Relaxed point defects in SnSi9 (I-4m2)

Each is one defect in a periodic cell, named by the atoms that it adds and removes. Nearby atoms may have rearranged, and its site needn't be the most stable one. Unless it was free, the lattice is the bulk crystal's, which may come from another functional.

One interstitial Si atom (Si163Sn18, charge +2), relaxed in r2SCAN+rVV10:
181
Lattice="-11.7413 -11.7413 0 -1.9569 -9.7844 13.9082 -15.6551 7.8275 0" pbc="T T T"
Sn -11.653 -11.649 0.004
Sn -19.572 -7.824 0
Sn -7.826 -7.827 -0.001
Sn -4.01 -4.008 0.003
Sn -23.467 -3.909 0.006
Sn -11.743 -3.916 0.002
Sn -7.844 -3.922 0.006
Sn -11.738 -0.007 0.003
Sn -7.84 0.008 0.006
Sn -15.562 3.816 0.001
Sn -11.727 3.905 0.007
Si -23.459 -5.872 1.606
Si -19.562 -5.869 1.609
Si -15.655 -5.864 1.617
Si -11.739 -5.868 1.619
Si -7.829 -5.877 1.616
Si -23.479 -1.953 1.614
Si -19.569 -1.964 1.616
Si -15.655 -1.965 1.619
Si -11.746 -1.962 1.612
Si -7.846 -1.957 1.604
Si -3.971 -1.954 1.602
Si -11.739 1.948 1.615
Si -7.83 1.964 1.614
Si -15.594 5.867 1.603
Si -15.663 -9.732 1.651
Si -11.737 -9.736 1.655
Si -19.573 1.906 1.653
Si -15.645 1.903 1.653
Si -21.511 -5.871 2.935
Si -17.611 -5.869 2.935
Si -13.698 -5.868 2.934
Si -9.782 -5.871 2.939
Si -21.523 -1.96 2.936
Si -17.612 -1.961 2.934
Si -13.697 -1.96 2.936
Si -9.794 -1.957 2.935
Si -1.952 -1.958 2.92
Si -9.784 1.957 2.938
Si -17.628 -9.777 2.951
Si -13.701 -9.772 2.951
Si -9.766 -9.777 2.952
Si -25.377 -5.872 2.973
Si -5.885 -5.88 2.952
Si -5.928 -1.959 2.973
Si -17.609 1.944 2.951
Si -13.679 1.948 2.955
Si -17.618 -11.732 4.286
Si -13.697 -11.734 4.268
Si -9.777 -11.733 4.287
Si -25.43 -7.836 4.288
Si -21.523 -7.826 4.273
Si -17.616 -7.818 4.283
Si -13.699 -7.813 4.286
Si -9.779 -7.822 4.286
Si -5.873 -7.838 4.283
Si -21.522 -3.916 4.273
Si -17.611 -3.915 4.275
Si -13.697 -3.914 4.275
Si -9.783 -3.913 4.273
Si -5.876 -3.925 4.288
Si -1.956 -3.923 4.27
Si -17.611 -0.016 4.284
Si -13.694 -0.012 4.285
Si -9.782 -0.002 4.271
Si -19.575 -11.742 5.621
Si -15.654 -11.749 5.613
Si -11.739 -11.747 5.612
Si -27.391 -7.824 5.612
Si -23.467 -7.829 5.626
Si -19.571 -7.826 5.62
Si -15.658 -7.826 5.622
Si -11.739 -7.827 5.619
Si -7.823 -7.829 5.627
Si -23.47 -3.915 5.621
Si -19.566 -3.915 5.615
Si -15.654 -3.915 5.614
Si -11.739 -3.914 5.613
Si -7.833 -3.914 5.622
Si -3.913 -3.911 5.615
Si -19.569 -0.003 5.619
Si -15.654 -0.005 5.62
Si -11.734 -0.007 5.616
Si -11.745 -13.7 6.95
Si -23.479 -9.794 6.95
Si -15.648 -9.788 6.947
Si -11.744 -9.787 6.947
Si -11.741 -5.868 6.949
Si -3.911 -5.872 6.949
Si -15.653 1.956 6.942
Si -15.654 -13.7 6.954
Si -19.569 -9.783 6.951
Si -7.828 -9.791 6.957
Si -23.482 -5.869 6.957
Si -19.571 -5.869 6.954
Si -15.656 -5.866 6.957
Si -7.832 -5.871 6.956
Si -19.568 -1.962 6.953
Si -15.654 -1.965 6.955
Si -11.736 -1.962 6.951
Si -7.826 -1.958 6.955
Si -17.611 -13.701 8.295
Si -13.698 -13.701 8.295
Si -9.787 -13.701 8.289
Si -25.438 -9.786 8.282
Si -21.524 -9.8 8.287
Si -17.608 -9.798 8.284
Si -13.695 -9.793 8.29
Si -9.788 -9.789 8.289
Si -5.864 -9.786 8.297
Si -21.52 -5.873 8.298
Si -17.617 -5.873 8.296
Si -13.696 -5.873 8.291
Si -9.788 -5.868 8.293
Si -5.873 -5.859 8.285
Si -1.953 -5.864 8.284
Si -17.615 -1.957 8.295
Si -13.694 -1.958 8.289
Si -9.783 -1.961 8.295
Si -17.612 -15.655 9.632
Si -13.7 -15.656 9.63
Si -25.434 -11.74 9.619
Si -21.523 -11.747 9.631
Si -17.61 -11.745 9.631
Si -13.698 -11.744 9.63
Si -9.799 -11.744 9.622
Si -25.449 -7.832 9.618
Si -21.535 -7.837 9.615
Si -17.6 -7.837 9.614
Si -13.69 -7.832 9.618
Si -9.796 -7.827 9.618
Si -5.883 -7.818 9.612
Si -21.532 -3.915 9.637
Si -17.609 -3.914 9.636
Si -13.686 -3.914 9.621
Si -9.784 -3.914 9.632
Si -17.601 0.006 9.614
Si -19.57 -7.891 10.932
Si -3.915 -7.763 10.927
Si -19.57 -15.655 10.972
Si -11.743 -15.656 10.97
Si -15.655 -15.642 10.972
Si -19.567 -11.756 10.972
Si -27.39 -11.725 10.958
Si -23.482 -11.742 10.968
Si -15.653 -11.742 10.972
Si -11.745 -11.743 10.977
Si -7.838 -11.742 10.957
Si -23.49 -7.845 10.954
Si -15.647 -7.844 10.957
Si -11.742 -7.83 10.972
Si -7.837 -7.812 10.953
Si -19.569 -3.912 10.993
Si -15.646 -3.914 10.958
Si -11.74 -3.914 10.975
Si -7.876 -13.705 12.25
Si -7.874 -9.778 12.248
Si -15.658 -17.592 12.297
Si -11.738 -17.61 12.289
Si -23.478 -13.697 12.286
Si -19.568 -13.705 12.294
Si -15.654 -13.693 12.293
Si -11.748 -13.701 12.287
Si -23.487 -9.788 12.286
Si -19.565 -9.807 12.297
Si -15.646 -9.787 12.288
Si -11.745 -9.785 12.287
Si -3.914 -9.716 12.297
Si -19.571 -5.937 12.3
Si -15.61 -5.877 12.251
Si -11.739 -5.873 12.286
Si -7.838 -5.87 12.286
Si -15.612 -1.952 12.253
Sn -17.623 -17.593 13.9
Sn -13.694 -17.597 13.903
Sn -21.524 -13.699 13.906
Sn -17.61 -13.699 13.906
Sn -21.529 -9.803 13.901
Sn -17.6 -9.806 13.902
Sn -5.962 -9.687 13.906
Si -19.573 -3.922 13.893
